Relaxed structures: Imma BaPbO3(121) on Fm-3m ZrO2(110)

1 cell of BaPbO3(121) on 3 of ZrO2(110), with [1-11] along [1-1-2]; the film is strained by +3.3% and +2.2% in the plane and −2.3% along its normal. The learned potential PET-MAD placed the film on the substrate, for up to three pairs of terminations. DFT then relaxed up to 6 Å on each side of the interface, with the rest of the substrate held and the rest of the film rigid, and the same atoms of each slab alone.

The interface (16 Ba, 114 O, 16 Pb and 33 Zr atoms), relaxed in r2SCAN+rVV10:
179
Lattice="3.5926 5.0807 0 -7.1852 5.0807 0 0 0 56" pbc="T T F"
O -5.389 3.863 6.799
O -1.797 3.863 6.799
O 1.796 3.863 6.799
O -5.389 6.308 6.8
O -1.796 6.308 6.8
O 1.797 6.308 6.8
Zr -3.592 5.079 7.063
Zr 0.001 5.079 7.063
Zr -3.592 10.16 7.063
Zr -1.795 2.539 8.454
Zr -5.387 7.62 8.454
Zr -1.795 7.62 8.454
O 0.001 1.272 8.636
O -3.591 3.796 8.635
O 0.002 3.796 8.635
O -3.592 6.353 8.636
O 0.001 6.353 8.636
O -3.591 8.877 8.635
O -1.796 1.271 10.43
O -5.389 3.819 10.43
O -1.796 3.819 10.43
O 1.797 3.819 10.43
O -5.388 6.352 10.43
O -1.796 6.352 10.43
Zr 0 0 10.503
Zr -3.593 5.081 10.503
Zr 0 5.081 10.503
O 0 1.27 12.219
Zr -1.796 2.54 12.219
Zr 1.796 2.54 12.219
O -3.593 3.81 12.219
O 0 3.81 12.219
O -3.593 6.351 12.219
O 0 6.351 12.219
Zr -1.796 7.621 12.219
O -3.593 8.891 12.219
Zr 0 0 14.015
O -1.796 1.27 14.015
O -5.389 3.811 14.015
O -1.796 3.811 14.015
O 1.796 3.81 14.015
Zr -3.593 5.081 14.015
Zr 0 5.081 14.015
O -5.389 6.351 14.015
O -1.796 6.351 14.015
O 0 1.27 15.811
Zr -1.796 2.54 15.811
Zr 1.796 2.54 15.811
O -3.593 3.81 15.811
O 0 3.81 15.811
O -3.593 6.351 15.811
O 0 6.351 15.811
Zr -1.796 7.621 15.811
O -3.593 8.891 15.811
Zr 0 0 17.608
O -1.796 1.27 17.608
O -5.389 3.811 17.608
O -1.796 3.811 17.608
O 1.796 3.81 17.608
Zr -3.593 5.081 17.608
Zr 0 5.081 17.608
O -5.389 6.351 17.608
O -1.796 6.351 17.608
O 0 1.27 19.404
Zr -1.796 2.54 19.404
Zr 1.796 2.54 19.404
O -3.593 3.81 19.404
O 0 3.81 19.404
O -3.593 6.351 19.404
O 0 6.351 19.404
Zr -1.796 7.621 19.404
O -3.593 8.891 19.404
O 1.822 6.093 20.996
O -1.711 8.734 21.134
Zr -3.61 5.032 21.168
Zr 0.092 5.076 21.162
O -5.433 6.175 21.23
O -1.771 6.185 21.234
Zr -3.606 10.126 21.219
O -1.971 3.604 21.289
O 1.852 3.62 21.292
O 0.164 6.474 22.895
O -3.61 6.558 22.92
Zr -1.768 7.573 22.889
O -0.202 1.402 22.989
O -0.082 3.915 22.963
Zr 1.63 2.44 23.062
O -3.21 9.093 23.091
O -3.778 3.953 23.241
Zr -1.846 2.728 23.297
O 1.795 3.817 24.614
Zr 0.053 5.169 24.643
Zr -3.42 5.389 24.688
O -5.464 6.144 24.667
O -1.66 6.494 24.706
Zr 3.472 5.123 24.807
O -1.778 4.005 24.919
O -1.824 1.376 24.999
O -2.838 8.574 25.823
O 0.363 4.909 26.628
O -3.969 5.281 26.591
O -0.124 0.506 26.988
Ba 1.784 2.621 27.192
Pb -5.362 3.907 27.545
Pb 1.611 6.435 27.543
Ba -1.801 5.17 27.863
O -0.122 7.606 27.882
O -0.751 2.782 28.744
O -3.112 7.664 28.743
O -4.811 4.925 29.326
O 1.186 5.289 29.348
Pb -0.001 3.877 30.498
O -1.743 5.344 30.497
Pb -3.666 6.47 30.505
Ba -0.036 0.134 30.557
Ba -3.684 2.619 30.612
O 1.63 2.432 30.72
O -2.618 7.962 31.747
O -1.28 2.579 31.762
O 0.76 4.93 32.235
O -4.177 5.237 32.22
O 0.124 0.293 33.329
Pb -1.809 1.369 33.467
Ba 1.756 2.625 33.465
Pb -5.399 3.909 33.468
Ba -1.777 5.193 33.471
O -0.15 7.518 33.602
O -0.781 2.887 34.699
O -3.036 7.665 34.714
O -4.589 4.935 35.187
O 1.252 5.242 35.172
O -1.633 5.379 36.281
Ba 0.059 0.117 36.423
Ba -3.593 2.63 36.417
Pb 0.029 3.914 36.42
Pb -3.565 6.456 36.418
O 1.686 2.442 36.553
O -1.2 2.59 37.666
O -2.538 7.973 37.651
O 0.84 4.94 38.139
O -4.097 5.248 38.123
O 0.203 0.304 39.233
Pb -1.729 1.38 39.37
Ba 1.836 2.636 39.369
Pb -5.32 3.92 39.372
Ba -1.697 5.203 39.375
O -0.07 7.529 39.505
O -0.701 2.898 40.603
O -2.956 7.676 40.617
O -4.509 4.946 41.09
O 1.332 5.253 41.075
O -1.553 5.39 42.185
Ba -3.513 2.641 42.321
Pb 0.109 3.925 42.324
Ba -7.046 5.209 42.327
Pb -3.485 6.466 42.322
O -5.419 7.534 42.457
O -1.12 2.601 43.569
O -2.458 7.984 43.555
O 0.92 4.951 44.042
O -4.017 5.259 44.027
Pb -1.673 1.374 45.29
Pb -5.227 3.932 45.293
Ba -1.629 5.217 45.251
O -6.918 5.372 45.272
Ba -5.285 7.722 45.251
O 0.008 7.526 45.456
O -0.668 2.927 46.346
O -2.854 7.625 46.353
O -4.357 4.921 47.195
O 1.321 5.237 47.209
O -1.484 5.373 48.056
O -5.379 7.462 48.113
Pb 0.051 3.769 48.172
Pb -3.349 6.598 48.161
Ba -3.466 2.565 48.293
Ba -6.963 5.216 48.291
O -0.997 2.421 49.294
O -2.406 8.018 49.297

The strained slab of Imma BaPbO3(121) alone (16 Ba, 48 O and 16 Pb atoms), relaxed in r2SCAN+rVV10:
80
Lattice="3.5926 5.0807 0 -7.1852 5.0807 0 0 0 35.84" pbc="T T F"
O 0.74 4.783 6.524
O -4.266 5.31 6.528
Ba 1.714 2.492 7.532
Ba -1.786 5.151 7.529
Pb -5.292 3.95 7.645
O 0.122 0.229 7.722
Pb 1.689 6.189 7.651
O -0.179 7.423 7.761
O -0.897 2.783 8.653
O -2.971 7.552 8.662
O -4.579 4.789 9.476
O 1.184 5.183 9.468
O -1.659 5.266 10.384
Pb -0.02 3.784 10.521
Pb -3.575 6.344 10.52
Ba -7.147 5.074 10.56
O -5.522 7.418 10.561
Ba -0.029 7.574 10.558
O -1.231 2.461 11.788
O -2.569 7.845 11.773
O -4.129 5.119 12.246
O 0.808 4.812 12.261
O -7.013 5.256 13.355
Pb -1.76 1.252 13.492
Pb -5.351 3.791 13.494
Ba -1.729 5.075 13.497
Ba -5.38 7.588 13.491
O -0.102 7.4 13.627
O -0.733 2.769 14.725
O -2.988 7.547 14.739
O -4.541 4.817 15.213
O 1.3 5.125 15.197
O -1.585 5.261 16.307
Ba -3.544 2.513 16.443
Pb 0.078 3.796 16.445
Ba -7.078 5.08 16.449
Pb -3.517 6.338 16.444
O -5.451 7.405 16.579
O -1.152 2.472 17.691
O -2.489 7.855 17.677
O -4.049 5.13 18.149
O 0.888 4.822 18.164
O -6.934 5.267 19.259
Pb -1.681 1.262 19.396
Pb -5.271 3.802 19.397
Ba -1.649 5.085 19.401
Ba -5.301 7.599 19.395
O -0.022 7.411 19.531
O -0.653 2.78 20.629
O -2.908 7.558 20.643
O -4.461 4.828 21.116
O 1.38 5.135 21.101
O -1.505 5.272 22.21
Ba -3.464 2.523 22.347
Pb 0.158 3.807 22.349
Pb -3.437 6.348 22.348
Ba -6.998 5.091 22.353
O -5.371 7.416 22.483
O -1.072 2.483 23.595
O -2.409 7.866 23.581
O 0.968 4.833 24.068
O -3.969 5.141 24.053
Pb -1.624 1.256 25.315
Pb -5.179 3.814 25.319
Ba -1.581 5.099 25.277
O -6.87 5.254 25.297
Ba -5.237 7.605 25.276
O 0.056 7.408 25.482
O -0.62 2.809 26.372
O -2.805 7.507 26.378
O -4.309 4.803 27.221
O 1.369 5.119 27.235
O -1.435 5.255 28.082
O -5.331 7.344 28.138
Pb 0.1 3.651 28.198
Pb -3.301 6.48 28.187
Ba -3.418 2.447 28.319
Ba -6.914 5.098 28.316
O -0.949 2.303 29.32
O -2.358 7.9 29.323
